Relaxed point defects in Y2Gd3Pt2Pb (Fmm2)

Each is one defect in a periodic cell, named by the atoms that it adds and removes. Nearby atoms may have rearranged, and its site needn't be the most stable one. Unless it was free, the lattice is the bulk crystal's, which may come from another functional.

One interstitial H atom (Gd6HPb2Pt4Y4, net moment 47.8 μB), relaxed in r2SCAN with the lattice free:
17
Lattice="-5.5902 5.5764 0 -5.5902 -5.5763 0 0 -16.7291 6.8774" pbc="T T T"
Pb -2.802 -2.81 0.009
Pb -2.802 2.767 0.009
H -5.597 -5.598 0.051
Gd -5.597 -9.41 1.6
Y -7.36 -5.598 1.583
Y -3.834 -5.598 1.583
Gd -5.597 -1.786 1.6
Pt -7.12 -11.174 3.444
Pt -4.074 -11.174 3.444
Y -8.392 -8.386 3.429
Y -2.802 -8.386 3.429
Pt -5.597 -7.126 3.421
Pt -5.597 -4.069 3.421
Gd -5.597 -12.941 5.331
Gd -9.418 -11.174 5.271
Gd -1.775 -11.174 5.271
Gd -5.597 -9.408 5.331
